Relaxed structures: Fdd2 Sr3P4(110) on Fm-3m BaO(100)

2 cells of Sr3P4(110) on 9 of BaO(100), with [001] along [011]; the film is strained by +4.2% and +0.2% in the plane and −0.9% along its normal. The learned potential PET-MAD placed the film on the substrate, for up to three pairs of terminations. DFT then relaxed up to 6 Å on each side of the interface, with the rest of the substrate held and the rest of the film rigid, and the same atoms of each slab alone.

The interface (63 Ba, 63 O, 64 P and 48 Sr atoms), relaxed in r2SCAN+rVV10:
238
Lattice="11.702 0 0 0 11.702 0 0 0 53.76" pbc="T T F"
Ba -0.001 3.9 6.805
Ba 3.9 3.9 6.805
Ba 7.801 3.9 6.805
Ba -0.001 7.8 6.805
Ba 3.9 7.8 6.805
Ba 7.801 7.8 6.805
Ba -0.001 11.701 6.805
Ba 3.9 11.701 6.805
Ba 7.801 11.701 6.805
O 1.946 1.942 6.943
O 5.846 1.942 6.943
O 9.747 1.942 6.943
O 1.946 5.843 6.943
O 5.846 5.843 6.943
O 9.747 5.843 6.943
O 1.946 9.743 6.943
O 5.846 9.743 6.943
O 9.747 9.743 6.943
O 3.893 0.004 9.477
O 7.794 0.004 9.477
O 11.695 0.004 9.477
Ba 1.953 1.954 9.535
Ba 5.854 1.954 9.535
Ba 9.755 1.954 9.535
O 3.893 3.905 9.477
O 7.794 3.905 9.477
O 11.695 3.905 9.477
Ba 1.953 5.855 9.535
Ba 5.854 5.855 9.535
Ba 9.755 5.855 9.535
O 3.893 7.806 9.477
O 7.794 7.806 9.477
O 11.695 7.806 9.477
Ba 1.953 9.755 9.535
Ba 5.854 9.755 9.535
Ba 9.755 9.755 9.535
Ba 0 0 12.315
Ba 3.901 0 12.315
Ba 7.801 0 12.315
O 1.95 1.95 12.315
O 5.851 1.95 12.315
O 9.752 1.95 12.315
Ba 0 3.901 12.315
Ba 3.901 3.901 12.315
Ba 7.801 3.901 12.315
O 1.95 5.851 12.315
O 5.851 5.851 12.315
O 9.752 5.851 12.315
Ba 0 7.801 12.315
Ba 3.901 7.801 12.315
Ba 7.801 7.801 12.315
O 1.95 9.752 12.315
O 5.851 9.752 12.315
O 9.752 9.752 12.315
O 0 0 15.073
O 3.901 0 15.073
O 7.801 0 15.073
Ba 1.95 1.95 15.073
Ba 5.851 1.95 15.073
Ba 9.752 1.95 15.073
O 0 3.901 15.073
O 3.901 3.901 15.073
O 7.801 3.901 15.073
Ba 1.95 5.851 15.073
Ba 5.851 5.851 15.073
Ba 9.752 5.851 15.073
O 0 7.801 15.073
O 3.901 7.801 15.073
O 7.801 7.801 15.073
Ba 1.95 9.752 15.073
Ba 5.851 9.752 15.073
Ba 9.752 9.752 15.073
Ba 0 0 17.831
Ba 3.901 0 17.831
Ba 7.801 0 17.831
O 1.95 1.95 17.831
O 5.851 1.95 17.831
O 9.752 1.95 17.831
Ba 0 3.901 17.831
Ba 3.901 3.901 17.831
Ba 7.801 3.901 17.831
O 1.95 5.851 17.831
O 5.851 5.851 17.831
O 9.752 5.851 17.831
Ba 0 7.801 17.831
Ba 3.901 7.801 17.831
Ba 7.801 7.801 17.831
O 1.95 9.752 17.831
O 5.851 9.752 17.831
O 9.752 9.752 17.831
O 0.034 7.789 20.529
Ba 2.052 9.696 20.505
Ba 5.881 9.768 20.501
Ba 9.765 9.776 20.461
O 11.696 0.034 20.575
O 3.911 0.078 20.624
Ba 9.725 5.796 20.566
O 3.869 7.626 20.602
O 7.791 7.788 20.605
O 7.802 0.122 20.676
Ba 2.001 2.022 20.695
Ba 5.841 1.975 20.74
Ba 9.763 1.962 20.653
O 11.695 3.878 20.691
Ba 1.953 5.828 20.668
O 7.778 3.814 20.83
O 3.952 3.972 20.835
Ba 5.844 5.852 20.759
O 5.589 9.666 22.86
O 9.648 9.865 22.927
O 2.015 9.66 23.004
O 9.656 5.809 23.06
Ba 7.865 7.949 23.25
Ba 11.558 7.871 23.169
Ba 0.142 11.566 23.174
O 1.95 2.105 23.32
Ba 3.857 11.539 23.341
Ba 7.872 11.596 23.415
Ba 3.85 7.856 23.522
Ba 11.69 3.953 23.562
Ba 7.943 4.05 23.667
O 6.12 5.93 23.815
Ba 3.91 3.841 23.89
O 1.583 6.028 23.896
O 9.845 1.707 23.962
O 5.695 1.788 23.954
P 5.816 9.695 25.53
P 11.181 9.748 25.759
Sr 10.673 1.073 26.16
Sr 6.491 6.737 26.206
Sr 5.69 1.04 26.274
Sr 1.006 6.741 26.254
P 9.737 5.811 26.969
P 11.133 4.062 27.109
P 3.811 5.75 27.083
P 5.258 4.032 27.153
P 1.07 9.854 27.243
P 6.951 9.911 27.403
Sr 3.935 9.428 28.029
Sr 9.697 8.952 28.087
Sr 2.315 3.441 28.293
Sr 8.185 3.633 28.369
P 3.841 0.917 28.8
P 9.53 0.992 28.882
P 11.067 2.66 28.936
P 5.275 2.648 28.966
P 0.924 8.427 29.005
P 6.7 8.418 29.064
Sr 5.145 5.799 29.915
Sr 11.082 5.759 29.909
Sr 0.75 11.521 29.861
Sr 6.685 11.539 29.946
P 5.229 8.809 30.737
P 11.145 8.785 30.717
P 2.341 4.947 30.987
P 8.189 4.993 31.002
Sr 3.744 2.171 31.749
Sr 9.595 2.171 31.749
Sr 2.301 8.048 31.692
Sr 8.152 8.048 31.692
P 0.899 1.197 32.663
P 6.75 1.197 32.663
P 3.782 5.253 32.658
P 9.633 5.253 32.658
P 2.322 11.143 32.685
P 8.173 11.143 32.685
Sr 0.85 4.53 33.551
Sr 6.701 4.53 33.551
Sr 5.242 10.387 33.552
Sr 11.094 10.387 33.552
P 3.78 3.813 34.443
P 9.632 3.813 34.443
P 0.895 7.869 34.435
P 6.746 7.869 34.435
P 2.32 9.62 34.43
P 8.171 9.62 34.43
Sr 2.296 1.026 35.411
Sr 8.147 1.026 35.411
Sr 3.749 6.895 35.353
Sr 9.6 6.895 35.353
P 2.351 4.119 36.125
P 8.202 4.119 36.125
P 5.274 0.233 36.439
P 11.125 0.233 36.439
Sr 5.227 3.327 37.151
Sr 11.078 3.327 37.151
Sr 0.819 9.153 37.208
Sr 6.67 9.153 37.208
P 0.856 0.533 38.118
P 6.707 0.533 38.118
P 5.247 6.423 38.144
P 11.098 6.423 38.144
P 3.824 8.178 38.122
P 9.675 8.178 38.122
Sr 2.317 5.667 39.011
Sr 8.168 5.667 39.011
Sr 3.775 11.512 39.01
Sr 9.626 11.512 39.01
P 3.821 3.148 39.894
P 9.672 3.148 39.894
P 5.246 4.899 39.889
P 11.097 4.899 39.889
P 0.855 10.794 39.902
P 6.706 10.794 39.902
Sr 0.824 2.174 40.812
Sr 6.675 2.174 40.812
Sr 5.222 8.007 40.87
Sr 11.073 8.007 40.87
P 5.276 11.101 41.584
P 11.127 11.101 41.584
P 2.325 7.275 41.841
P 8.177 7.275 41.841
Sr 3.731 4.51 42.63
Sr 9.582 4.51 42.63
Sr 2.282 10.312 42.624
Sr 8.133 10.312 42.624
P 3.783 7.547 43.514
P 9.634 7.547 43.514
P 2.327 1.743 43.62
P 8.178 1.743 43.62
P 0.826 3.456 43.672
P 6.677 3.456 43.672
Sr 5.266 0.828 44.292
Sr 11.117 0.828 44.292
Sr 0.903 6.872 44.507
Sr 6.754 6.872 44.507
P 3.922 6.111 45.308
P 9.773 6.111 45.308
P 0.964 10.235 45.428
P 6.815 10.235 45.428
P 2.31 0.359 45.468
P 8.161 0.359 45.468
Sr 2.388 3.556 46.164
Sr 8.239 3.556 46.164
Sr 3.687 9.117 46.212
Sr 9.538 9.117 46.212
P 2.535 6.416 46.977
P 8.386 6.416 46.977

The strained slab of Fdd2 Sr3P4(110) alone (64 P and 48 Sr atoms), relaxed in r2SCAN+rVV10:
112
Lattice="11.702 0 0 0 11.702 0 0 0 34.56" pbc="T T F"
P 5.455 9.679 6.589
P 11.304 9.682 6.591
Sr 0.776 6.991 7.334
Sr 6.636 6.989 7.336
Sr 5.348 0.816 7.385
Sr 11.205 0.82 7.385
P 5.258 4.055 8.107
P 11.11 4.054 8.108
P 3.912 5.869 8.12
P 9.759 5.864 8.119
P 1.018 9.959 8.234
P 6.868 9.959 8.233
Sr 3.859 9.217 9.066
Sr 9.71 9.238 9.074
Sr 2.363 3.567 9.261
Sr 8.213 3.563 9.261
P 3.771 0.947 9.863
P 9.625 0.944 9.863
P 5.275 2.651 9.937
P 11.127 2.65 9.939
P 0.88 8.553 10.04
P 6.732 8.554 10.041
Sr 5.223 5.793 10.928
Sr 11.071 5.794 10.926
Sr 0.827 11.56 10.928
Sr 6.672 11.559 10.928
P 5.263 8.803 11.74
P 11.115 8.803 11.741
P 2.359 4.98 11.988
P 8.21 4.98 11.987
Sr 3.757 2.194 12.748
Sr 9.608 2.194 12.748
Sr 2.314 8.071 12.691
Sr 8.165 8.071 12.691
P 0.911 1.22 13.662
P 6.762 1.22 13.662
P 3.794 5.276 13.658
P 9.645 5.276 13.658
P 2.334 11.166 13.684
P 8.185 11.166 13.684
Sr 0.862 4.554 14.55
Sr 6.713 4.554 14.55
Sr 5.255 10.411 14.551
Sr 11.106 10.411 14.551
P 3.793 3.836 15.442
P 9.644 3.836 15.442
P 0.907 7.892 15.434
P 6.758 7.892 15.434
P 2.333 9.643 15.429
P 8.184 9.643 15.429
Sr 2.309 1.049 16.41
Sr 8.16 1.049 16.41
Sr 3.762 6.918 16.352
Sr 9.613 6.918 16.352
P 2.363 4.142 17.124
P 8.214 4.142 17.124
P 5.286 0.256 17.438
P 11.137 0.256 17.438
Sr 5.239 3.35 18.151
Sr 11.09 3.35 18.151
Sr 0.831 9.176 18.207
Sr 6.682 9.176 18.207
P 0.869 0.556 19.117
P 6.72 0.556 19.117
P 5.26 6.446 19.143
P 11.111 6.446 19.143
P 3.837 8.201 19.121
P 9.688 8.201 19.121
Sr 2.329 5.69 20.011
Sr 8.18 5.69 20.011
Sr 3.788 11.535 20.009
Sr 9.639 11.535 20.009
P 3.833 3.171 20.893
P 9.684 3.171 20.893
P 5.258 4.922 20.888
P 11.109 4.922 20.888
P 0.867 10.818 20.901
P 6.718 10.818 20.901
Sr 0.836 2.197 21.811
Sr 6.687 2.197 21.811
Sr 5.234 8.03 21.869
Sr 11.085 8.03 21.869
P 5.288 11.124 22.583
P 11.14 11.124 22.583
P 2.338 7.298 22.84
P 8.189 7.298 22.84
Sr 3.743 4.533 23.629
Sr 9.594 4.533 23.629
Sr 2.294 10.335 23.623
Sr 8.145 10.335 23.623
P 3.796 7.57 24.513
P 9.647 7.57 24.513
P 2.339 1.766 24.619
P 8.19 1.766 24.619
P 0.838 3.479 24.671
P 6.689 3.479 24.671
Sr 5.278 0.851 25.291
Sr 11.13 0.851 25.291
Sr 0.915 6.896 25.506
Sr 6.766 6.896 25.506
P 3.934 6.134 26.307
P 9.785 6.134 26.307
P 0.977 10.258 26.427
P 6.827 10.258 26.427
P 2.323 0.382 26.467
P 8.174 0.382 26.467
Sr 2.4 3.579 27.163
Sr 8.251 3.579 27.163
Sr 3.7 9.14 27.211
Sr 9.55 9.14 27.211
P 2.547 6.439 27.976
P 8.398 6.439 27.976
